Relaxed structures from a DFT study of a regular Si-O bond near the interface of SiO2 on Si(001)

They can include metastable forms and reference structures, such as a clean host or a free molecule. Learned potentials proposed many of the starting structures, and made any amorphous part.

A reaction's end (H8O87Si166), relaxed in r2SCAN:
261
Lattice="12.1738 0 0 0 12.1738 0 -0.3008 0.1299 29.8115" pbc="T T T"
O 0.965 8.334 0.006
O 5.975 6.071 0.108
Si 9.354 11.255 0.118
O 3.819 1.4 0.207
Si 2.459 8.957 0.408
Si 2.27 0.931 0.538
O 10.417 10.097 0.48
Si 4.487 5.558 0.647
Si 11.724 7.687 0.635
Si 7.112 10.567 0.633
Si 5.298 1.938 0.689
Si 11.91 3.914 0.731
Si 7.462 6.612 0.682
Si 9.563 3.29 0.896
O 9.874 0.309 1.019
Si 2.325 10.99 1.682
Si 3.518 7.346 1.827
Si 6.116 0.09 1.919
Si 1.118 2.438 1.947
Si 7.204 8.589 1.934
Si 10.906 9.44 1.926
Si 8.413 4.964 2.044
Si 12.099 5.874 1.982
Si 4.823 3.74 2.075
Si 9.661 1.401 2.223
Si 4.176 11.567 3.145
Si 5.325 8.012 3.243
Si 0.515 10.424 3.164
Si 2.918 3.143 3.316
Si 1.762 6.645 3.259
Si 9.038 9.097 3.332
Si 7.803 0.693 3.436
Si 11.583 1.786 3.449
Si 6.642 4.285 3.418
Si 10.248 5.558 3.39
Si 1.121 8.553 4.542
Si 3.542 1.222 4.564
Si 5.989 6.181 4.646
Si 4.75 9.808 4.628
Si 10.874 3.68 4.695
Si 2.36 4.919 4.722
Si 8.438 10.964 4.671
Si 12.122 12.113 4.724
Si 7.2 2.482 4.794
Si 9.649 7.346 4.761
Si 1.776 0.609 6.019
Si 5.325 1.834 6.024
Si 0.517 4.306 6.048
Si 4.196 5.529 6.04
Si 11.519 7.973 6.019
Si 2.926 9.158 5.972
Si 6.59 10.37 6.013
Si 10.257 11.558 6.047
Si 9.061 3.073 6.08
Si 7.797 6.737 6.061
Si 9.663 1.228 7.399
Si 1.136 2.453 7.37
Si 4.768 3.676 7.384
Si 8.423 4.903 7.413
Si 12.094 6.136 7.39
Si 3.559 7.353 7.378
Si 7.199 8.56 7.411
Si 10.873 9.756 7.419
Si 2.35 10.965 7.382
Si 5.978 12.193 7.382
Si 7.815 0.635 8.734
Si 11.487 1.854 8.745
Si 2.947 3.077 8.742
Si 10.264 5.521 8.748
Si 1.745 6.724 8.748
Si 4.163 11.572 8.75
Si 6.593 4.269 8.757
Si 5.38 7.936 8.766
Si 9.036 9.144 8.774
Si 0.524 10.39 8.76
Si -0.085 0.048 10.118
Si 3.551 1.244 10.095
Si 7.223 2.454 10.114
Si 10.888 3.691 10.104
Si 2.358 4.896 10.114
Si 5.977 6.089 10.13
Si 9.628 7.303 10.135
Si 1.114 8.543 10.096
Si 4.772 9.761 10.115
Si 8.427 10.996 10.104
Si 5.382 1.843 11.448
Si 2.939 9.13 11.447
Si 1.733 0.656 11.484
Si 9.054 3.097 11.463
Si 0.553 4.271 11.477
Si 4.158 5.49 11.517
Si 7.805 6.673 11.506
Si 11.468 7.919 11.46
Si 6.596 10.39 11.457
Si 10.25 11.622 11.462
Si 9.679 1.3 12.825
Si -0.053 6.094 12.817
Si 7.17 8.542 12.783
Si 10.819 9.758 12.772
Si 2.318 10.954 12.77
Si 5.982 12.214 12.825
Si 1.17 2.475 12.897
Si 4.793 3.636 12.851
Si 8.434 4.856 12.915
Si 3.522 7.337 12.857
Si 7.821 0.741 14.145
Si 8.969 9.186 14.115
Si 0.486 10.317 14.095
Si 4.126 11.543 14.132
Si 11.486 1.907 14.235
Si 10.335 5.495 14.196
Si 1.726 6.681 14.248
Si 5.364 7.969 14.172
Si 3.037 2.999 14.285
Si 6.567 4.227 14.277
Si 9.68 7.384 15.435
Si 8.365 11.063 15.422
Si -0.113 12.144 15.432
Si 5.974 6.162 15.51
Si 3.576 1.09 15.63
Si 2.489 4.874 15.599
Si 1.036 8.528 15.554
Si 4.754 9.771 15.552
Si 7.132 2.382 15.724
Si 10.921 3.72 15.672
Si 7.933 6.564 16.704
Si 10.271 11.405 16.731
Si 1.766 0.089 16.817
Si 2.808 9.334 16.823
Si 6.433 10.924 16.75
Si 8.864 3.513 16.882
Si 11.231 8.42 16.863
Si 5.531 1.043 16.99
Si 0.691 4.343 16.97
Si 4.291 5.548 17.006
O 8.265 5.026 17.164
O 10.721 9.918 17.256
O 2.309 10.803 17.331
H 4.786 4.332 17.718
O 0.511 5.806 17.662
H 10.021 0.101 17.91
O 7.868 7.561 18.022
O 6.917 10.143 18.129
O 1.268 0.746 18.222
O 1.046 3.332 18.207
O 3.031 8.391 18.162
O 9.154 2.971 18.406
O 11.271 7.757 18.352
Si 4.127 7.278 18.629
O 10.501 5.165 18.758
Si 6.999 8.684 18.815
Si 11.671 6.277 18.857
O 5.505 8.095 18.902
Si 1.591 2.078 19.061
Si 4.62 1.341 19.198
O 3.204 2.177 19.252
Si 9.671 4.021 19.541
H 9.088 7.054 19.761
O 4.351 12.011 19.792
O 3.757 6.691 20.122
O 5.645 2.125 20.181
O 0.341 6.306 20.216
O 7.731 8.873 20.241
O 8.419 4.612 20.355
O 9.775 6.981 20.433
O 0.797 1.954 20.469
O 10.707 3.309 20.516
H 10.053 7.888 20.585
H 2.178 10.966 20.6
O 6.13 5.758 20.766
H 2.525 7.75 20.995
O 8.036 1.503 21.092
O 8.657 11.169 21.139
Si 3.502 11.385 21.05
O 10.619 0.801 21.187
Si 11.547 2.142 21.211
Si 4.757 6.356 21.382
Si 6.572 2.047 21.505
Si 7.325 4.933 21.482
Si 8.108 9.717 21.576
Si 9.111 0.443 21.673
Si 0.602 6.938 21.674
O 1.871 7.932 21.681
O 4.295 10.128 21.687
O 6.745 3.544 22.089
O 3.369 0.363 22.186
O 5.091 7.705 22.195
O 11.53 7.824 22.17
O 4.068 5.232 22.311
O 9.288 9.058 22.444
O 6.772 9.786 22.462
O 5.878 1.101 22.637
Si 5.255 9.253 22.63
O 11.795 2.625 22.735
O 0.78 5.661 22.653
O 7.829 5.835 22.73
Si 4.347 1.147 23.201
O 3.897 2.693 23.174
O 10.02 4.58 23.207
O 9.015 0.529 23.288
Si 10.454 8.297 23.254
Si 3.908 4.242 23.582
Si 9 5.67 23.833
Si 11.027 3.5 23.862
O 9.784 7.063 24.067
Si 1.09 5.309 24.188
O 4.944 9.414 24.218
O 2.498 4.551 24.294
O 11.25 9.24 24.301
O 11.286 0.226 24.491
Si 9.841 0.936 24.608
O 4.239 0.453 24.669
O -0.05 4.293 24.749
O 5.074 4.502 24.684
O 10.101 2.523 24.755
O 1.112 6.677 25.035
O 1.685 11.983 24.985
O 4.807 7.039 25.14
O 8.417 5.153 25.246
Si 5.425 8.496 25.471
O 7.053 8.503 25.617
Si 0.213 12.167 25.637
Si 3.087 12.278 25.758
O 9.043 0.454 25.905
Si 4.963 5.607 25.865
Si 11.164 9.413 25.913
O 9.574 9.434 26.185
O -0.257 10.785 26.38
Si 1.117 7.39 26.483
O 2.257 8.539 26.491
O 0.314 1.346 26.565
O 2.913 1.401 26.724
Si 7.777 5.089 26.723
O 6.302 5.747 26.746
O 11.866 8.153 26.671
Si 8.042 9.273 26.657
O 3.333 11.011 26.727
O 3.7 5.237 26.781
O 7.426 10.763 26.833
O 4.813 8.957 26.901
O 7.492 3.563 27.167
Si 8.256 12.105 27.192
Si 3.321 9.486 27.257
Si 1.564 1.94 27.456
O 1.756 3.559 27.617
O 1.404 6.22 27.588
O 8.748 5.894 27.747
O 7.251 1.051 27.76
Si 2.488 5.012 27.815
O 8.113 8.472 28.058
Si 7.286 2.537 28.394
O 9.306 11.739 28.365
Si 8.728 7.155 28.799
O 3.006 9.393 28.843
O 1.278 1.215 28.879
H -0.165 4.282 29.133
O 5.891 2.645 29.233
H 6.022 10.483 29.202
O 8.559 2.804 29.347
O 3.158 5.16 29.285
O 10.258 7.442 29.322

A reaction's end (H8O87Si166), relaxed in r2SCAN:
261
Lattice="12.1738 0 0 0 12.1738 0 -0.3008 0.1299 29.8115" pbc="T T T"
O 5.977 6.072 0.098
Si 9.365 11.256 0.118
O 3.817 1.397 0.211
Si 2.461 8.957 0.394
Si 2.267 0.93 0.535
O 10.425 10.094 0.476
Si 4.487 5.556 0.632
Si 11.727 7.682 0.625
Si 7.12 10.574 0.631
Si 5.293 1.932 0.701
Si 11.915 3.917 0.726
Si 7.467 6.616 0.663
Si 9.568 3.29 0.892
O 9.889 0.307 1.021
Si 2.328 10.989 1.677
Si 3.523 7.349 1.815
Si 6.12 0.09 1.925
Si 1.122 2.443 1.944
Si 7.212 8.593 1.924
Si 10.914 9.437 1.922
Si 8.42 4.972 2.033
Si 12.107 5.876 1.978
Si 4.825 3.746 2.072
Si 9.67 1.404 2.221
Si 4.178 11.572 3.145
Si 5.331 8.021 3.233
Si 0.52 10.428 3.162
Si 2.922 3.152 3.315
Si 1.77 6.654 3.254
Si 9.044 9.104 3.327
Si 7.81 0.702 3.434
Si 11.591 1.795 3.449
Si 6.648 4.296 3.409
Si 10.254 5.566 3.383
Si 1.132 8.562 4.541
Si 3.55 1.233 4.562
Si 5.999 6.195 4.637
Si 4.759 9.817 4.625
Si 10.884 3.692 4.692
Si 2.369 4.932 4.72
Si 8.448 10.975 4.667
Si -0.041 12.122 4.723
Si 7.21 2.496 4.788
Si 9.659 7.357 4.756
Si 1.786 0.623 6.021
Si 5.335 1.853 6.02
Si 0.525 4.322 6.047
Si 4.207 5.549 6.034
Si 11.528 7.987 6.018
Si 2.937 9.172 5.972
Si 6.601 10.386 6.009
Si 10.265 11.572 6.048
Si 9.071 3.087 6.077
Si 7.807 6.752 6.055
Si 5.992 0.041 7.377
Si 9.671 1.246 7.4
Si 1.148 2.471 7.369
Si 4.783 3.7 7.378
Si 8.436 4.919 7.409
Si -0.07 6.153 7.391
Si 3.574 7.372 7.378
Si 7.213 8.577 7.405
Si 10.886 9.773 7.419
Si 2.366 10.98 7.386
Si 7.822 0.662 8.74
Si 11.497 1.875 8.745
Si 2.963 3.107 8.735
Si 10.272 5.541 8.749
Si 1.756 6.747 8.746
Si 6.609 4.292 8.755
Si 5.399 7.957 8.764
Si 9.048 9.164 8.771
Si 0.536 10.412 8.763
Si 4.184 11.592 8.751
Si -0.07 0.074 10.123
Si 3.573 1.277 10.083
Si 7.232 2.485 10.124
Si 10.899 3.711 10.107
Si 2.372 4.924 10.112
Si 6.003 6.114 10.129
Si 9.639 7.325 10.137
Si 1.128 8.566 10.099
Si 4.808 9.784 10.118
Si 8.438 11.018 10.1
Si 2.965 9.163 11.432
Si 1.757 0.709 11.47
Si 5.388 1.87 11.459
Si 9.065 3.128 11.473
Si 0.564 4.303 11.476
Si 4.182 5.517 11.504
Si 7.822 6.703 11.52
Si 11.478 7.942 11.463
Si 6.631 10.409 11.48
Si 10.255 11.648 11.459
Si 2.366 11.011 12.731
Si 6.01 0.069 12.834
Si 9.678 1.32 12.827
Si -0.046 6.119 12.825
Si 3.569 7.374 12.833
Si 7.218 8.568 12.826
Si 10.828 9.785 12.768
Si 1.18 2.517 12.902
Si 4.779 3.666 12.856
Si 8.453 4.891 12.931
Si 0.522 10.396 14.018
Si 4.152 11.583 14.132
Si 7.837 0.762 14.177
Si 11.485 1.935 14.22
Si 10.356 5.521 14.235
Si 1.772 6.719 14.201
Si 5.387 8.007 14.19
Si 9.029 9.198 14.181
Si 3.019 3.072 14.32
Si 6.566 4.241 14.259
Si 1.162 8.628 15.418
Si -0.091 12.179 15.393
Si 5.992 6.166 15.486
Si 9.781 7.406 15.536
Si 8.39 11.086 15.472
Si 3.589 1.135 15.617
Si 2.452 4.965 15.644
Si 4.792 9.828 15.576
Si 7.12 2.42 15.734
Si 10.898 3.706 15.688
Si 7.947 6.586 16.681
Si 10.325 11.436 16.729
Si 1.768 0.163 16.787
Si 11.471 8.515 16.798
Si 2.834 9.422 16.829
Si 6.455 10.97 16.808
Si 8.838 3.538 16.92
Si 5.519 1.085 17.007
Si 0.589 4.472 16.982
Si 4.301 5.617 17.017
O 8.331 5.082 17.218
O 10.82 9.95 17.247
O 2.28 10.876 17.349
O 0.151 5.959 17.519
H 4.756 4.389 17.738
H 10.112 0.121 17.924
O 7.696 7.628 17.903
O 1.226 0.918 18.125
O 1.113 3.54 18.231
O 3.02 8.451 18.15
O 6.888 10.205 18.213
O 9.023 2.95 18.444
O -0.096 8.131 18.356
Si 4.103 7.34 18.654
Si 6.96 8.709 18.835
O 10.734 4.836 18.931
Si 11.487 6.321 18.922
Si 1.556 2.208 19.032
O 5.449 8.177 19.006
H 11.678 8.76 18.975
Si 4.578 1.364 19.212
O 10.132 7.226 19.214
O 3.167 2.213 19.294
H 9.356 6.737 19.502
Si 9.626 3.923 19.608
O 4.299 12.023 19.778
O 3.708 6.701 20.123
O 5.637 2.106 20.194
O 0.347 6.277 20.172
O 7.768 8.759 20.23
O 8.468 4.821 20.313
O 0.676 2.045 20.388
H 2.118 11.024 20.609
O 10.36 3.066 20.723
O 6.087 5.727 20.784
O 8.026 1.332 21.046
Si 3.461 11.397 21.045
H 2.418 7.843 21.056
Si 11.482 2.059 21.249
O 8.746 11.033 21.154
O 10.678 0.637 21.262
Si 4.711 6.347 21.376
Si 6.615 1.987 21.479
Si 7.336 4.95 21.458
Si 0.53 6.883 21.646
Si 8.099 9.615 21.564
Si 9.132 0.325 21.681
O 1.723 7.973 21.711
O 4.207 10.104 21.669
O 6.887 3.494 22.007
O 11.351 7.636 22.093
O 3.381 0.369 22.188
O 5.048 7.694 22.192
O 4.02 5.227 22.307
O 6.71 9.8 22.354
O 9.155 8.91 22.538
O 5.9 1.103 22.647
O 0.782 5.622 22.634
Si 5.212 9.251 22.592
O 11.815 2.585 22.745
O 7.834 5.832 22.727
Si 4.367 1.146 23.2
O 3.916 2.691 23.166
O 10.006 4.544 23.199
O 8.987 0.479 23.29
Si 10.398 8.191 23.251
Si 3.889 4.235 23.579
Si 11.021 3.467 23.852
Si 8.982 5.613 23.852
O 9.78 6.984 24.148
Si 1.077 5.28 24.175
O 11.262 9.152 24.235
O 4.942 9.42 24.189
O 2.477 4.51 24.299
O 11.275 0.207 24.471
Si 9.825 0.906 24.598
O 4.252 0.45 24.667
O 10.084 2.494 24.737
O -0.069 4.274 24.742
O 5.064 4.513 24.667
O 1.69 11.997 24.942
O 1.114 6.651 25.017
O 4.802 7.045 25.127
O 8.374 5.07 25.24
Si 5.42 8.505 25.444
O 7.049 8.506 25.587
Si 0.217 12.149 25.602
Si 3.084 12.274 25.737
Si 11.171 9.376 25.845
O 9.042 0.444 25.909
Si 4.954 5.613 25.852
O 9.579 9.435 26.114
O -0.234 10.741 26.308
Si 1.11 7.366 26.464
O 2.253 8.514 26.481
O 0.313 1.312 26.557
O 11.856 8.126 26.637
Si 8.057 9.264 26.617
O 2.91 1.39 26.713
Si 7.755 5.061 26.726
O 6.291 5.744 26.739
O 3.302 10.999 26.702
O 3.689 5.237 26.765
O 7.437 10.748 26.829
O 4.808 8.968 26.874
O 7.457 3.544 27.181
Si 3.31 9.476 27.237
Si 8.26 12.091 27.196
Si 1.559 1.923 27.444
O 1.754 3.544 27.606
O 1.39 6.201 27.576
O 8.744 5.868 27.733
O 7.252 1.03 27.774
Si 2.482 5 27.802
O 8.148 8.454 28.011
Si 7.28 2.516 28.407
O 9.317 11.733 28.365
Si 8.737 7.141 28.774
O 3.003 9.39 28.826
O 1.277 1.209 28.874
H -0.158 4.286 29.129
O 5.889 2.628 29.245
H 6.033 10.493 29.198
O 8.56 2.795 29.348
O 3.159 5.155 29.27
O 10.263 7.425 29.312
O 0.664 8.463 29.807

A reaction's end (H8O87Si166), relaxed in r2SCAN:
261
Lattice="12.1738 0 0 0 12.1738 0 -0.3008 0.1299 29.8115" pbc="T T T"
O 0.984 8.319 -0.002
O 5.983 6.06 0.099
Si 9.376 11.243 0.108
O 3.822 1.376 0.218
Si 2.478 8.944 0.405
Si 2.271 0.912 0.538
O 10.431 10.079 0.475
Si 4.495 5.541 0.637
Si 11.744 7.669 0.628
Si 7.129 10.56 0.624
Si 5.299 1.907 0.709
Si 11.919 3.9 0.729
Si 7.473 6.611 0.662
Si 9.572 3.273 0.892
O 9.894 0.294 1.016
Si 2.333 10.973 1.684
Si 3.531 7.331 1.823
Si 6.125 0.066 1.929
Si 1.125 2.425 1.946
Si 7.215 8.581 1.926
Si 10.92 9.422 1.92
Si 8.425 4.959 2.029
Si 12.114 5.86 1.981
Si 4.832 3.728 2.072
Si 9.673 1.385 2.22
Si 4.183 11.551 3.15
Si 5.338 8.002 3.239
Si 0.524 10.41 3.165
Si 2.927 3.132 3.315
Si 1.776 6.633 3.259
Si 9.05 9.085 3.327
Si 7.816 0.681 3.436
Si 11.592 1.776 3.45
Si 6.655 4.279 3.409
Si 10.258 5.548 3.383
Si 1.133 8.542 4.543
Si 3.554 1.213 4.563
Si 6.002 6.173 4.642
Si 4.76 9.795 4.63
Si 10.884 3.673 4.693
Si 2.372 4.91 4.723
Si 8.451 10.953 4.67
Si -0.04 12.103 4.724
Si 7.213 2.476 4.788
Si 9.66 7.336 4.758
Si 1.787 0.603 6.019
Si 5.339 1.83 6.021
Si 0.527 4.301 6.048
Si 4.209 5.523 6.039
Si 11.528 7.965 6.019
Si 2.937 9.149 5.974
Si 6.602 10.363 6.013
Si 10.268 11.551 6.048
Si 9.072 3.067 6.079
Si 7.808 6.731 6.06
Si 9.674 1.224 7.399
Si 1.148 2.449 7.37
Si 4.781 3.672 7.384
Si 8.434 4.898 7.415
Si -0.069 6.13 7.393
Si 3.572 7.348 7.38
Si 7.21 8.554 7.411
Si 10.884 9.75 7.419
Si 2.363 10.96 7.383
Si 5.991 12.19 7.38
Si 7.827 0.635 8.736
Si 11.498 1.853 8.745
Si 2.96 3.074 8.743
Si 1.756 6.721 8.75
Si 4.177 11.569 8.75
Si 6.604 4.268 8.761
Si 10.273 5.518 8.751
Si 5.392 7.935 8.77
Si 9.046 9.141 8.774
Si 0.535 10.389 8.759
Si -0.072 0.049 10.119
Si 3.565 1.241 10.095
Si 7.235 2.455 10.118
Si 10.899 3.688 10.109
Si 2.373 4.895 10.116
Si 5.989 6.09 10.136
Si 9.639 7.301 10.138
Si 1.125 8.544 10.096
Si 4.788 9.762 10.12
Si 8.437 10.994 10.104
Si 2.949 9.134 11.446
Si 1.747 0.658 11.486
Si 5.393 1.842 11.452
Si 9.064 3.101 11.471
Si 0.566 4.275 11.477
Si 4.17 5.492 11.523
Si 7.816 6.677 11.513
Si 11.479 7.923 11.461
Si 6.612 10.393 11.467
Si 10.26 11.624 11.459
Si 9.681 1.295 12.827
Si -0.036 6.1 12.817
Si 7.187 8.546 12.795
Si 10.831 9.764 12.772
Si 2.333 10.958 12.773
Si 5.997 12.219 12.836
Si 1.185 2.481 12.897
Si 4.805 3.635 12.854
Si 8.445 4.863 12.924
Si 3.531 7.345 12.859
Si 8.99 9.196 14.127
Si 0.499 10.323 14.094
Si 4.139 11.549 14.139
Si 7.832 0.744 14.17
Si 11.494 1.904 14.219
Si 10.354 5.512 14.198
Si 5.371 7.978 14.174
Si 3.047 3.012 14.293
Si 6.577 4.225 14.283
Si 1.735 6.694 14.256
Si -0.099 12.152 15.423
Si 5.969 6.161 15.497
Si 9.711 7.401 15.452
Si 8.367 11.06 15.45
Si 3.589 1.101 15.634
Si 10.923 3.713 15.649
Si 2.506 4.892 15.611
Si 1.052 8.545 15.564
Si 4.768 9.78 15.562
Si 7.151 2.393 15.752
Si 7.929 6.593 16.666
Si 10.283 11.435 16.729
Si 1.774 0.105 16.815
Si 2.825 9.351 16.838
Si 6.435 10.925 16.79
Si 8.885 3.557 16.898
Si 0.683 4.331 16.937
Si 11.252 8.46 16.891
Si 5.54 1.051 17
Si 4.301 5.582 17.03
O 8.288 5.068 17.144
O 10.752 9.962 17.294
O 2.315 10.823 17.338
O 0.396 5.793 17.603
H 4.791 4.35 17.722
H 10.042 0.148 17.9
O 7.819 7.623 17.926
O 1.256 0.773 18.21
O 1.044 3.364 18.208
O 3.048 8.419 18.177
O 6.874 10.161 18.189
O 9.226 3.107 18.438
O 11.353 7.857 18.418
Si 4.117 7.296 18.685
Si 7.003 8.677 18.835
Si 11.717 6.346 18.858
O 10.376 5.47 18.993
O 5.509 8.087 18.993
Si 1.59 2.102 19.053
Si 4.62 1.354 19.201
O 3.202 2.19 19.242
Si 9.665 4.156 19.605
H 11.552 9.581 19.758
O 4.351 12.026 19.799
O 3.707 6.646 20.124
O 5.637 2.144 20.188
O 0.425 6.337 20.186
O 7.829 8.823 20.213
O 8.402 4.652 20.449
O 0.792 1.978 20.459
O 10.754 3.408 20.5
H 11.711 10.922 20.489
O 11.893 9.98 20.568
H 2.156 11.029 20.579
O 6.063 5.721 20.808
Si 3.486 11.407 21.049
O 10.614 0.848 21.13
O 8.021 1.474 21.059
Si 11.54 2.199 21.188
O 8.725 11.143 21.152
Si 4.684 6.354 21.392
Si 6.569 2.028 21.505
Si 7.26 4.929 21.537
H 1.242 8.973 21.453
Si 8.119 9.692 21.548
Si 9.118 0.445 21.654
Si 0.512 6.938 21.684
O 4.218 10.125 21.697
O 1.576 8.14 21.822
O 6.74 3.51 22.127
O 11.197 7.432 22.082
O 3.359 0.378 22.192
O 5.054 7.705 22.189
O 6.72 9.82 22.332
O 4.022 5.241 22.357
O 9.187 9.009 22.524
O 5.888 1.055 22.619
O 0.938 5.694 22.62
Si 5.229 9.255 22.592
O 11.769 2.652 22.721
O 7.761 5.835 22.783
Si 4.366 1.129 23.204
O 3.948 2.681 23.183
O 9.965 4.582 23.214
Si 10.356 8.175 23.23
O 9.041 0.579 23.266
Si 3.913 4.224 23.606
Si 11.01 3.529 23.854
Si 8.93 5.637 23.884
Si 1.138 5.308 24.168
O 9.67 7.039 24.175
O 11.303 9.087 24.188
O 4.975 9.419 24.194
O 2.491 4.465 24.327
O 11.31 0.237 24.445
Si 9.869 0.951 24.596
O 4.272 0.432 24.671
O -0.066 4.355 24.701
O 5.078 4.502 24.704
O 10.133 2.535 24.776
O 1.719 11.989 24.936
O 1.192 6.664 25.026
O 4.811 7.043 25.141
O 8.365 5.058 25.273
Si 5.44 8.499 25.449
O 7.068 8.488 25.589
Si 0.241 12.141 25.582
Si 3.105 12.265 25.744
Si 11.196 9.348 25.796
O 9.082 0.449 25.892
Si 4.96 5.615 25.875
O 9.604 9.422 26.061
O -0.219 10.721 26.25
Si 1.136 7.363 26.477
O 2.272 8.515 26.519
O 0.332 1.292 26.555
O 11.874 8.113 26.616
Si 8.092 9.253 26.594
O 2.926 1.385 26.714
O 3.317 10.998 26.72
Si 7.746 5.056 26.756
O 3.688 5.244 26.78
O 6.289 5.752 26.775
O 7.479 10.741 26.8
O 4.833 8.971 26.881
O 7.441 3.538 27.199
Si 8.294 12.085 27.176
Si 3.338 9.476 27.258
Si 1.573 1.91 27.446
O 1.759 3.532 27.609
O 1.388 6.191 27.59
O 7.277 1.016 27.755
Si 2.481 4.991 27.813
O 8.748 5.852 27.758
O 8.198 8.456 27.995
Si 7.287 2.493 28.41
O 9.34 11.722 28.355
Si 8.753 7.139 28.778
O 3.038 9.388 28.85
O 1.288 1.193 28.874
H -0.154 4.269 29.131
H 6.042 10.476 29.192
O 5.898 2.587 29.251
O 8.569 2.773 29.348
O 3.158 5.138 29.282
O 10.281 7.41 29.318
